Relaxed structures from a DFT study of SiH3SiH2SiH2 adsorbed on Si-terminated CoSi2(111) precovered with 6.3 CH2CHCH2 per nm²

They can include metastable forms and reference structures, such as a clean host or a free molecule. Learned potentials proposed many of the starting structures, and made any amorphous part.

A slab (C21Co36H42Si75), relaxed in rev-vdW-DF2 with the first 54 atoms held:
174
Lattice="11.3475 0 0 -5.6737 9.8272 0 0 0 32.5" pbc="T T F"
Si 0 2.184 6
Si 3.783 2.184 6
Si 7.565 2.184 6
Si -1.891 5.46 6
Si 1.891 5.46 6
Si 5.674 5.46 6
Si -3.782 8.735 6
Si 0 8.735 6
Si 3.783 8.735 6
Co 1.891 1.092 6.772
Co 5.674 1.092 6.772
Co 9.456 1.092 6.772
Co 0 4.368 6.772
Co 3.783 4.368 6.772
Co 7.565 4.368 6.772
Co -1.891 7.643 6.772
Co 1.891 7.643 6.772
Co 5.674 7.643 6.772
Si 0 0 7.544
Si 3.783 0 7.544
Si 7.565 0 7.544
Si -1.891 3.276 7.544
Si 1.891 3.276 7.544
Si 5.674 3.276 7.544
Si -3.783 6.552 7.544
Si 0 6.552 7.544
Si 3.783 6.552 7.544
Si 1.891 1.092 9.088
Si 5.674 1.092 9.088
Si 9.456 1.092 9.088
Si 0 4.368 9.088
Si 3.783 4.368 9.088
Si 7.565 4.368 9.088
Si -1.891 7.643 9.088
Si 1.891 7.643 9.088
Si 5.674 7.643 9.088
Co 0 0 9.861
Co 3.783 0 9.861
Co 7.565 0 9.861
Co -1.891 3.276 9.861
Co 1.891 3.276 9.861
Co 5.674 3.276 9.861
Co -3.783 6.552 9.861
Co 0 6.552 9.861
Co 3.783 6.552 9.861
Si 0 2.184 10.633
Si 3.783 2.184 10.633
Si 7.565 2.184 10.633
Si -1.891 5.46 10.633
Si 1.891 5.46 10.633
Si 5.674 5.46 10.633
Si -3.782 8.735 10.633
Si 0 8.735 10.633
Si 3.783 8.735 10.633
Si 5.672 3.252 12.131
Si 3.803 6.542 12.127
Si -1.923 9.792 12.142
Si 1.874 9.793 12.135
Si 0.001 0.03 12.163
Si 1.84 3.244 12.164
Si -1.869 3.259 12.151
Si -3.761 6.513 12.161
Si -0.022 6.495 12.156
Co 3.735 2.142 12.948
Co 1.889 5.444 12.893
Co 7.533 2.143 12.998
Co 5.667 5.419 13.012
Co -3.824 8.729 13.041
Co -0.049 8.673 12.99
Co 3.753 8.711 12.998
Co -0.02 2.236 13.19
Co -1.839 5.375 13.154
Si 5.642 1.054 13.503
Si 9.437 1.069 13.537
Si 3.755 4.346 13.474
Si -1.93 7.599 13.546
Si 1.877 7.602 13.53
Si 5.649 7.611 13.525
Si 7.563 4.333 13.557
Si 1.884 1.11 13.656
Si 0.146 4.438 13.849
Si 4.401 2.505 15.213
Si 2.346 5.717 15.213
Si 0.667 9.065 15.226
Si 8.19 2.489 15.305
Si 6.337 5.787 15.315
Si 4.381 9.025 15.28
Si -3.135 9.116 15.293
Si 0.589 2.568 15.497
Si -1.243 5.787 15.46
Co 6.3 1.434 15.608
Co 10.085 1.398 15.637
Co 4.409 4.749 15.551
Co -1.226 8.005 15.594
Co 6.343 7.993 15.601
Co 8.229 4.67 15.662
Co 2.525 7.918 15.669
Co 2.519 1.471 15.927
Co 0.574 4.732 16.334
Si 0.537 0.26 16.593
Si 4.498 0.334 16.554
Si 8.168 0.302 16.616
Si 6.276 3.601 16.584
Si 2.681 3.66 16.555
Si -3.143 6.949 16.614
Si 4.435 6.896 16.655
Si 0.628 7.036 16.745
Si -1.396 3.504 16.846
H 0.418 4.985 17.915
C 2.423 1.033 18.025
C 3.697 0.266 18.288
H -1.845 6.106 18.341
C 1.119 0.333 18.384
H 8.351 1.755 18.389
H -2.204 9.034 18.448
C 8.211 0.667 18.495
H 2.456 2.027 18.479
C 6.234 3.74 18.488
Si 1.923 4.592 18.49
H 7.869 5.53 18.521
C -2.887 6.45 18.477
H -0.342 8.303 18.54
H 2.542 5.935 18.558
C 4.841 6.871 18.562
H 5.931 6.999 18.628
C 0.464 7.552 18.602
H 4.16 2.987 18.716
H 6.241 4.828 18.651
H -1.09 1.985 18.797
C -1.193 3.075 18.756
H 1.371 8.136 18.79
H -4.4 9.159 18.806
H 9.133 0.26 18.932
H 6.095 0.818 18.926
H -0.171 3.449 18.929
H 7.185 3.371 18.905
H 4.608 5.832 18.853
H 0.494 0.914 19.074
H 4.256 0.64 19.156
C 5.095 3.157 19.259
C 7.039 0.529 19.387
H 3.069 7.77 19.504
C 4.162 7.772 19.532
H -0.616 5.936 19.684
C 0.175 6.685 19.78
C -2.989 7.148 19.79
C -2.015 3.549 19.906
H -2.347 4.587 19.913
H -2.316 7.987 19.984
C 4.77 8.508 20.47
C 5.159 2.833 20.553
H 5.854 8.529 20.575
C 7.038 0.205 20.683
H 2.046 2.257 20.684
Si 1.719 3.723 20.696
H 6.904 5.881 20.708
C -3.759 6.729 20.804
C 9.075 2.81 20.992
C 0.718 6.822 21
H 9.409 1.773 21.072
H 4.321 2.362 21.068
H 6.076 2.97 21.13
H 0.322 3.823 21.208
H 1.498 7.552 21.213
H 4.198 9.099 21.186
H 2.272 9.757 21.221
H 6.11 0.196 21.259
H 4.153 5.702 21.56
H 8.532 3.223 21.844
H 0.362 6.215 21.832
H -3.737 7.232 21.773
Si 3.151 4.822 22.224
H 3.864 3.79 23.037
H 2.348 5.647 23.178

A slab (C21Co36H42Si75), relaxed in rev-vdW-DF2 with the first 54 atoms held:
174
Lattice="11.3475 0 0 -5.6737 9.8272 0 0 0 32.5" pbc="T T F"
Si 0 2.184 6
Si 3.783 2.184 6
Si 7.565 2.184 6
Si -1.891 5.46 6
Si 1.891 5.46 6
Si 5.674 5.46 6
Si -3.782 8.735 6
Si 0 8.735 6
Si 3.783 8.735 6
Co 1.891 1.092 6.772
Co 5.674 1.092 6.772
Co 9.456 1.092 6.772
Co 0 4.368 6.772
Co 3.783 4.368 6.772
Co 7.565 4.368 6.772
Co -1.891 7.643 6.772
Co 1.891 7.643 6.772
Co 5.674 7.643 6.772
Si 0 0 7.544
Si 3.783 0 7.544
Si 7.565 0 7.544
Si -1.891 3.276 7.544
Si 1.891 3.276 7.544
Si 5.674 3.276 7.544
Si -3.783 6.552 7.544
Si 0 6.552 7.544
Si 3.783 6.552 7.544
Si 1.891 1.092 9.088
Si 5.674 1.092 9.088
Si 9.456 1.092 9.088
Si 0 4.368 9.088
Si 3.783 4.368 9.088
Si 7.565 4.368 9.088
Si -1.891 7.643 9.088
Si 1.891 7.643 9.088
Si 5.674 7.643 9.088
Co 0 0 9.861
Co 3.783 0 9.861
Co 7.565 0 9.861
Co -1.891 3.276 9.861
Co 1.891 3.276 9.861
Co 5.674 3.276 9.861
Co -3.783 6.552 9.861
Co 0 6.552 9.861
Co 3.783 6.552 9.861
Si 0 2.184 10.633
Si 3.783 2.184 10.633
Si 7.565 2.184 10.633
Si -1.891 5.46 10.633
Si 1.891 5.46 10.633
Si 5.674 5.46 10.633
Si -3.782 8.735 10.633
Si 0 8.735 10.633
Si 3.783 8.735 10.633
Si 5.666 3.251 12.136
Si 3.805 6.542 12.125
Si -1.922 9.797 12.14
Si 1.872 9.8 12.13
Si -0.004 0.031 12.155
Si 1.853 3.244 12.165
Si -1.871 3.268 12.151
Si -3.757 6.514 12.159
Si -0.021 6.49 12.158
Co 1.9 5.439 12.893
Co 3.738 2.141 12.988
Co 7.532 2.146 12.996
Co 5.669 5.421 13.014
Co -3.824 8.73 13.032
Co -0.055 8.675 12.98
Co 3.747 8.721 12.992
Co -0.018 2.241 13.171
Co -1.84 5.382 13.167
Si 5.652 1.052 13.513
Si 9.44 1.081 13.536
Si 3.764 4.352 13.504
Si 1.872 7.601 13.499
Si 5.644 7.619 13.506
Si 1.875 1.099 13.639
Si 7.562 4.335 13.556
Si -1.931 7.605 13.552
Si 0.147 4.441 13.838
Si 4.459 2.518 15.226
Si 2.378 5.73 15.219
Si 0.66 9.06 15.204
Si 8.19 2.518 15.301
Si 6.338 5.825 15.309
Si -3.119 9.104 15.289
Si 4.384 9.073 15.261
Si 0.63 2.574 15.462
Si -1.222 5.769 15.487
Co 6.332 1.414 15.625
Co 10.107 1.455 15.63
Co 4.435 4.752 15.598
Co 2.535 7.941 15.608
Co -1.224 7.981 15.612
Co 6.333 8.031 15.564
Co 8.217 4.704 15.662
Co 2.581 1.479 15.874
Co 0.599 4.723 16.31
Si 2.69 3.647 16.549
Si 0.576 0.296 16.565
Si 4.516 0.303 16.569
Si 8.207 0.308 16.598
Si 6.291 3.608 16.598
Si -3.137 6.928 16.618
Si 4.446 6.908 16.613
Si 0.689 7.062 16.726
Si -1.427 3.554 16.839
H 0.441 5.055 17.869
C 2.555 1.131 17.997
C 3.749 0.252 18.311
C 1.147 0.663 18.344
H 8.746 1.647 18.43
H 2.736 2.12 18.427
C 8.492 0.573 18.471
C 6.402 3.578 18.501
Si 1.861 4.52 18.479
H 2.594 5.799 18.542
H 6.858 6.298 18.463
C -3.677 7.047 18.468
C 4.422 7.401 18.486
H -4.201 8.006 18.533
H 0.347 8.649 18.478
H -2.19 9.043 18.54
C 0.291 7.547 18.555
H 3.387 7.769 18.57
H 5.051 8.303 18.562
H 0.539 1.502 18.713
H 7.275 2.951 18.727
H -0.777 7.311 18.678
H 9.425 0.077 18.776
C -1.283 3.655 18.819
H 6.704 4.602 18.775
H -1.036 4.728 18.894
H -0.33 3.12 18.959
H 4.25 3.296 18.973
H 4.355 0.648 19.138
H -4.568 9.699 19.107
H 6.444 0.812 19.212
C 5.261 3.172 19.381
C 7.424 0.412 19.484
H 4.533 5.409 19.463
C 4.722 6.473 19.619
C -2.867 6.85 19.696
H -2.268 5.939 19.762
C 1.045 7.155 19.771
H 2.102 7.411 19.805
C 9.206 3.342 19.992
H 8.383 4.029 20.203
H 2.139 2.214 20.64
C 5.403 2.719 20.631
H 10.273 1.659 20.741
Si 1.789 3.676 20.707
C -2.88 7.68 20.747
H -3.466 8.602 20.743
C 1.921 9.748 20.714
C 5.157 6.856 20.824
C 9.465 2.382 20.888
C 0.52 6.621 20.883
H -0.534 6.367 20.968
H 2.884 9.35 21.048
H 6.39 2.576 21.075
H 5.367 7.904 21.058
H 4.54 2.461 21.246
H 3.033 4.367 21.177
H 1.097 9.702 21.429
H 5.333 6.128 21.618
H -2.297 7.48 21.647
H 8.863 2.263 21.788
H 1.143 6.481 21.77
H -0.872 4.658 22.518
Si 0.375 3.856 22.598
H 0.051 2.481 23.086
H 1.261 4.496 23.625

A slab (C21Co36H42Si75), relaxed in rev-vdW-DF2 with the first 54 atoms held:
174
Lattice="11.3475 0 0 -5.6737 9.8272 0 0 0 32.5" pbc="T T F"
Si 0 2.184 6
Si 3.783 2.184 6
Si 7.565 2.184 6
Si -1.891 5.46 6
Si 1.891 5.46 6
Si 5.674 5.46 6
Si -3.782 8.735 6
Si 0 8.735 6
Si 3.783 8.735 6
Co 1.891 1.092 6.772
Co 5.674 1.092 6.772
Co 9.456 1.092 6.772
Co 0 4.368 6.772
Co 3.783 4.368 6.772
Co 7.565 4.368 6.772
Co -1.891 7.643 6.772
Co 1.891 7.643 6.772
Co 5.674 7.643 6.772
Si 0 0 7.544
Si 3.783 0 7.544
Si 7.565 0 7.544
Si -1.891 3.276 7.544
Si 1.891 3.276 7.544
Si 5.674 3.276 7.544
Si -3.783 6.552 7.544
Si 0 6.552 7.544
Si 3.783 6.552 7.544
Si 1.891 1.092 9.088
Si 5.674 1.092 9.088
Si 9.456 1.092 9.088
Si 0 4.368 9.088
Si 3.783 4.368 9.088
Si 7.565 4.368 9.088
Si -1.891 7.643 9.088
Si 1.891 7.643 9.088
Si 5.674 7.643 9.088
Co 0 0 9.861
Co 3.783 0 9.861
Co 7.565 0 9.861
Co -1.891 3.276 9.861
Co 1.891 3.276 9.861
Co 5.674 3.276 9.861
Co -3.783 6.552 9.861
Co 0 6.552 9.861
Co 3.783 6.552 9.861
Si 0 2.184 10.633
Si 3.783 2.184 10.633
Si 7.565 2.184 10.633
Si -1.891 5.46 10.633
Si 1.891 5.46 10.633
Si 5.674 5.46 10.633
Si -3.782 8.735 10.633
Si 0 8.735 10.633
Si 3.783 8.735 10.633
Si 5.654 3.252 12.136
Si 3.793 6.527 12.13
Si 1.903 9.82 12.12
Si 1.85 3.235 12.151
Si -1.889 3.301 12.166
Si -3.751 6.536 12.163
Si -0.057 6.504 12.171
Si -5.652 9.802 12.164
Si -1.939 9.779 12.162
Co 1.858 5.418 12.923
Co -0.024 8.712 12.858
Co 3.717 2.133 12.997
Co 7.522 2.155 12.996
Co 5.654 5.421 13.014
Co 3.76 8.7 13.001
Co -0.04 2.181 13.068
Co -3.751 8.67 13.148
Co -1.903 5.483 13.186
Si 1.85 7.614 13.438
Si 5.637 1.048 13.49
Si 9.426 1.065 13.515
Si 3.755 4.34 13.514
Si 5.656 7.617 13.543
Si 1.85 1.057 13.609
Si 7.551 4.337 13.56
Si 0.024 4.39 13.692
Si -1.773 7.698 13.833
Si 0.426 8.973 15.139
Si 4.43 2.529 15.225
Si 2.501 5.756 15.21
Si 8.144 2.464 15.28
Si 0.634 2.564 15.348
Si 6.293 5.786 15.311
Si 4.394 9.068 15.303
Si -1.306 5.802 15.488
Co 2.469 8.004 15.511
Si -3.158 9.062 15.468
Co 6.278 1.345 15.607
Co 10.105 1.437 15.591
Co 4.414 4.713 15.636
Co 6.285 7.975 15.645
Co 2.545 1.466 15.698
Co 8.172 4.652 15.689
Co 0.629 4.746 16.009
Co -1.31 7.973 16.249
Si 8.164 0.32 16.597
Si -1.357 3.526 16.632
Si 2.602 3.61 16.648
Si 6.262 3.573 16.632
Si 0.764 6.896 16.563
Si 4.35 6.891 16.6
Si 0.603 0.376 16.67
Si 4.406 0.488 16.698
Si -3.293 6.811 16.764
H 0.714 8.871 17.817
C 0.067 7.979 17.859
C 0.576 4.444 18.123
C -0.577 3.486 18.369
C 1.961 3.896 18.434
H 6.526 5.97 18.371
H 2.786 6.533 18.363
C 3.776 7.024 18.449
C -1.201 8.307 18.366
H 9.588 0.138 18.512
C 8.588 0.598 18.482
H -0.196 2.464 18.476
C 6.242 3.204 18.52
H 8.769 1.683 18.569
H 6.837 2.277 18.557
H 4.146 2.495 18.567
H 0.382 5.413 18.605
C 7.476 6.5 18.57
H 3.552 8.084 18.611
H 5.655 8.854 18.569
H -3.992 9.26 18.602
C -4.994 9.711 18.562
C -1.372 9.794 18.563
H -1.822 7.593 18.904
H 3.333 0.27 18.972
H 1.927 2.968 19.028
H 2.601 4.616 18.962
H -2.655 4.747 19.044
H 6.807 3.95 19.095
H -4.16 7.433 19.068
H 5.094 0.395 19.197
C 4.937 2.929 19.186
H -1.164 3.718 19.269
C -3.039 5.672 19.476
C 7.794 0.113 19.648
H 4.748 5.406 19.587
C 4.488 6.466 19.628
H 1.852 8.88 19.657
C 0.459 0.676 19.807
H -0.537 1.102 19.961
H 1.458 6.845 20.354
C 4.683 3.123 20.484
C 7.443 0.863 20.7
C 4.762 7.153 20.744
H 2.351 0.379 20.755
C 1.348 0.81 20.801
H 7.692 1.926 20.76
C -2.76 5.962 20.753
H 3.713 2.863 20.913
H 4.504 8.21 20.855
H 5.429 3.551 21.16
H -3.124 6.879 21.226
H 0.428 3.801 21.332
H -2.163 5.289 21.372
H 6.889 0.441 21.54
H 5.262 6.676 21.591
H 1.089 1.348 21.714
Si 0.898 6.904 21.736
H -0.399 7.646 21.692
Si 0.657 4.701 22.506
H 1.844 7.659 22.612
H 3.801 4.651 23.063
H -0.53 4.567 23.411
Si 2.581 4.07 23.695
H 2.738 2.584 23.76
H 2.477 4.599 25.088

A slab (C21Co36H42Si75), relaxed in rev-vdW-DF2 with the first 54 atoms held:
174
Lattice="11.3475 0 0 -5.6737 9.8272 0 0 0 32.5" pbc="T T F"
Si 0 2.184 6
Si 3.783 2.184 6
Si 7.565 2.184 6
Si -1.891 5.46 6
Si 1.891 5.46 6
Si 5.674 5.46 6
Si -3.782 8.735 6
Si 0 8.735 6
Si 3.783 8.735 6
Co 1.891 1.092 6.772
Co 5.674 1.092 6.772
Co 9.456 1.092 6.772
Co 0 4.368 6.772
Co 3.783 4.368 6.772
Co 7.565 4.368 6.772
Co -1.891 7.643 6.772
Co 1.891 7.643 6.772
Co 5.674 7.643 6.772
Si 0 0 7.544
Si 3.783 0 7.544
Si 7.565 0 7.544
Si -1.891 3.276 7.544
Si 1.891 3.276 7.544
Si 5.674 3.276 7.544
Si -3.783 6.552 7.544
Si 0 6.552 7.544
Si 3.783 6.552 7.544
Si 1.891 1.092 9.088
Si 5.674 1.092 9.088
Si 9.456 1.092 9.088
Si 0 4.368 9.088
Si 3.783 4.368 9.088
Si 7.565 4.368 9.088
Si -1.891 7.643 9.088
Si 1.891 7.643 9.088
Si 5.674 7.643 9.088
Co 0 0 9.861
Co 3.783 0 9.861
Co 7.565 0 9.861
Co -1.891 3.276 9.861
Co 1.891 3.276 9.861
Co 5.674 3.276 9.861
Co -3.783 6.552 9.861
Co 0 6.552 9.861
Co 3.783 6.552 9.861
Si 0 2.184 10.633
Si 3.783 2.184 10.633
Si 7.565 2.184 10.633
Si -1.891 5.46 10.633
Si 1.891 5.46 10.633
Si 5.674 5.46 10.633
Si -3.782 8.735 10.633
Si 0 8.735 10.633
Si 3.783 8.735 10.633
Si 5.666 3.251 12.136
Si 3.806 6.542 12.125
Si -1.922 9.798 12.14
Si 1.872 9.801 12.129
Si -0.004 0.031 12.155
Si 1.854 3.244 12.164
Si -1.871 3.268 12.151
Si -3.757 6.514 12.159
Si -0.021 6.49 12.158
Co 1.901 5.439 12.893
Co 3.738 2.141 12.988
Co 7.532 2.146 12.996
Co 5.669 5.421 13.014
Co -3.824 8.73 13.032
Co -0.055 8.675 12.98
Co 3.747 8.72 12.992
Co -0.017 2.241 13.171
Co -1.84 5.382 13.168
Si 5.652 1.052 13.513
Si 9.44 1.081 13.536
Si 3.764 4.352 13.504
Si 1.872 7.601 13.499
Si 5.644 7.619 13.505
Si 1.875 1.099 13.639
Si 7.563 4.335 13.556
Si -1.931 7.605 13.552
Si 0.148 4.441 13.838
Si 4.46 2.519 15.226
Si 2.379 5.73 15.219
Si 0.659 9.06 15.205
Si 8.191 2.517 15.301
Si 6.34 5.825 15.309
Si -3.119 9.104 15.289
Si 4.384 9.072 15.261
Si 0.63 2.573 15.462
Si -1.22 5.769 15.487
Co 6.331 1.415 15.624
Co 10.107 1.453 15.631
Co 4.436 4.753 15.598
Co 2.534 7.94 15.608
Co -1.224 7.982 15.612
Co 6.333 8.031 15.564
Co 8.219 4.704 15.662
Co 2.582 1.479 15.873
Co 0.6 4.722 16.311
Si 2.692 3.647 16.548
Si 0.577 0.296 16.566
Si 4.516 0.304 16.569
Si 8.206 0.307 16.596
Si 6.293 3.61 16.599
Si -3.137 6.928 16.617
Si 4.446 6.909 16.613
Si 0.688 7.061 16.726
Si -1.425 3.552 16.839
H 0.445 5.052 17.871
C 2.557 1.133 17.996
C 3.75 0.255 18.312
C 1.15 0.666 18.343
H 8.737 1.646 18.426
H 2.739 2.123 18.425
C 8.477 0.574 18.469
C 6.409 3.588 18.502
Si 1.867 4.522 18.479
H 2.598 5.804 18.54
H 6.843 6.314 18.456
C -3.681 7.05 18.466
C 4.418 7.41 18.485
H -4.19 8.017 18.532
H 0.331 8.642 18.482
H -2.188 9.046 18.544
C 0.284 7.539 18.556
H 3.38 7.772 18.565
H 5.041 8.317 18.553
H 0.542 1.507 18.71
H 7.282 2.96 18.728
H -0.782 7.294 18.676
H 9.404 0.075 18.788
C -1.274 3.649 18.819
H 6.716 4.612 18.769
H -1.041 4.724 18.898
H -0.313 3.126 18.951
H 4.258 3.308 18.982
H 4.356 0.654 19.138
H -4.566 9.705 19.11
H 6.422 0.827 19.183
C 5.27 3.189 19.388
C 7.396 0.423 19.47
H 4.54 5.427 19.479
C 4.722 6.493 19.625
C -2.877 6.836 19.694
H -2.298 5.913 19.76
C 1.039 7.15 19.772
H 2.093 7.418 19.81
C 9.228 3.315 19.996
H 8.399 3.992 20.219
H 2.181 2.223 20.639
C 5.417 2.747 20.641
H 10.315 1.633 20.718
Si 1.806 3.679 20.707
C -2.875 7.665 20.747
H -3.443 8.599 20.743
C 1.872 9.761 20.704
C 5.155 6.891 20.826
C 9.501 2.348 20.879
C 0.516 6.604 20.879
H -0.535 6.336 20.959
H 5.359 7.942 21.049
H 6.406 2.609 21.083
H 2.829 9.36 21.053
H 3.038 4.391 21.177
H 4.558 2.494 21.263
H 1.038 9.722 21.407
H 5.334 6.172 21.628
H -2.299 7.451 21.648
H 8.905 2.212 21.781
H 1.137 6.465 21.768
H -0.854 4.633 22.534
Si 0.393 3.829 22.601
H 0.069 2.447 23.07
H 1.281 4.453 23.636

A slab (C21Co36H35Si72), relaxed in rev-vdW-DF2 with the first 54 atoms held:
164
Lattice="11.3475 0 0 -5.6737 9.8272 0 0 0 32.5" pbc="T T F"
Si 0 2.184 6
Si 3.783 2.184 6
Si 7.565 2.184 6
Si -1.891 5.46 6
Si 1.891 5.46 6
Si 5.674 5.46 6
Si -3.782 8.735 6
Si 0 8.735 6
Si 3.783 8.735 6
Co 1.891 1.092 6.772
Co 5.674 1.092 6.772
Co 9.456 1.092 6.772
Co 0 4.368 6.772
Co 3.783 4.368 6.772
Co 7.565 4.368 6.772
Co -1.891 7.643 6.772
Co 1.891 7.643 6.772
Co 5.674 7.643 6.772
Si 0 0 7.544
Si 3.783 0 7.544
Si 7.565 0 7.544
Si -1.891 3.276 7.544
Si 1.891 3.276 7.544
Si 5.674 3.276 7.544
Si -3.783 6.552 7.544
Si 0 6.552 7.544
Si 3.783 6.552 7.544
Si 1.891 1.092 9.088
Si 5.674 1.092 9.088
Si 9.456 1.092 9.088
Si 0 4.368 9.088
Si 3.783 4.368 9.088
Si 7.565 4.368 9.088
Si -1.891 7.643 9.088
Si 1.891 7.643 9.088
Si 5.674 7.643 9.088
Co 0 0 9.861
Co 3.783 0 9.861
Co 7.565 0 9.861
Co -1.891 3.276 9.861
Co 1.891 3.276 9.861
Co 5.674 3.276 9.861
Co -3.783 6.552 9.861
Co 0 6.552 9.861
Co 3.783 6.552 9.861
Si 0 2.184 10.633
Si 3.783 2.184 10.633
Si 7.565 2.184 10.633
Si -1.891 5.46 10.633
Si 1.891 5.46 10.633
Si 5.674 5.46 10.633
Si -3.782 8.735 10.633
Si 0 8.735 10.633
Si 3.783 8.735 10.633
Si 1.878 3.254 12.144
Si 5.676 3.26 12.135
Si 9.45 3.256 12.138
Si -0.016 6.528 12.138
Si 3.785 6.531 12.133
Si 7.569 6.539 12.144
Si -1.905 9.801 12.142
Si 1.885 9.807 12.131
Si 5.679 9.809 12.136
Co -0.015 2.158 13.034
Co 3.758 2.16 13.005
Co 7.54 2.154 13.015
Co -1.91 5.429 13.034
Co 1.873 5.439 13.011
Co 5.664 5.437 13.013
Co -0.03 8.698 13.012
Co 3.767 8.709 13.003
Co -3.793 8.726 13.056
Si 5.668 1.065 13.522
Si 9.444 1.075 13.523
Si 3.788 4.359 13.528
Si 1.883 7.64 13.519
Si 5.675 7.621 13.537
Si 1.894 1.087 13.586
Si 7.559 4.348 13.561
Si -0.009 4.36 13.552
Si -1.899 7.62 13.576
Si 4.531 2.557 15.232
Si 2.632 5.933 15.221
Si 4.515 9.129 15.25
Si 0.693 2.601 15.261
Si 8.284 2.559 15.302
Si 6.41 5.839 15.327
Si -1.182 5.853 15.335
Si 0.739 9.109 15.278
Si -3.051 9.158 15.309
Co 6.407 1.475 15.602
Co 10.204 1.486 15.588
Co 8.306 4.739 15.642
Co 0.769 4.805 15.634
Co 4.506 4.763 15.628
Co 6.426 8.046 15.607
Co 2.65 8.083 15.593
Co -1.145 8.051 15.656
Co 2.618 1.562 15.788
Si 2.624 3.752 16.371
Si 0.661 0.359 16.576
Si 4.555 0.378 16.585
Si 8.312 0.406 16.628
Si -1.16 3.643 16.643
Si 6.386 3.654 16.647
Si 4.543 7.003 16.61
Si 0.748 6.95 16.654
Si -3.042 6.977 16.654
C 2.559 1.542 17.936
C 1.365 0.662 18.307
C 3.943 1.008 18.276
H 8.639 1.897 18.408
H 2.422 2.547 18.39
C 8.478 0.806 18.495
H 4.611 1.845 18.511
C -0.667 3.777 18.505
H -0.366 4.838 18.518
C 4.605 6.755 18.517
C 1.126 7.203 18.541
H 2.213 7.316 18.487
H 0.287 3.231 18.582
C 6.421 3.76 18.572
H -2.391 5.769 18.608
C -2.921 6.737 18.568
H 6.927 4.727 18.717
H 3.818 6.002 18.677
H 5.56 6.246 18.695
H 0.729 8.218 18.72
H -3.982 9.541 18.756
H 9.433 0.416 18.875
H 7.128 3.009 18.949
H 4.243 4.045 18.928
H -1.326 8.203 18.883
H 0.659 1.143 18.999
H 7.431 6.563 19.004
H 3.941 0.339 19.146
H 6.35 0.787 19.055
C 7.353 0.568 19.439
C 5.177 3.736 19.412
C -2.163 7.72 19.393
C 4.423 7.882 19.463
H 3.412 8.286 19.537
C -1.505 3.518 19.706
H 8.864 4.005 19.75
C 0.77 6.322 19.684
H -0.285 6.287 19.968
H 2.712 5.65 20.283
H 6.388 8.04 20.263
C 5.361 8.401 20.262
C 1.633 5.635 20.446
C 7.465 0.164 20.71
C 5.146 3.397 20.705
C -2.383 7.997 20.683
H -0.142 2.305 20.799
C -1.115 2.803 20.769
H 5.133 9.221 20.946
H 6.046 3.07 21.234
H -1.748 8.703 21.224
H 2.759 9.767 21.165
H 6.584 0.035 21.342
H 4.214 3.423 21.274
H 1.272 5.038 21.286
H -3.179 7.517 21.255
H 9.588 2.687 21.642
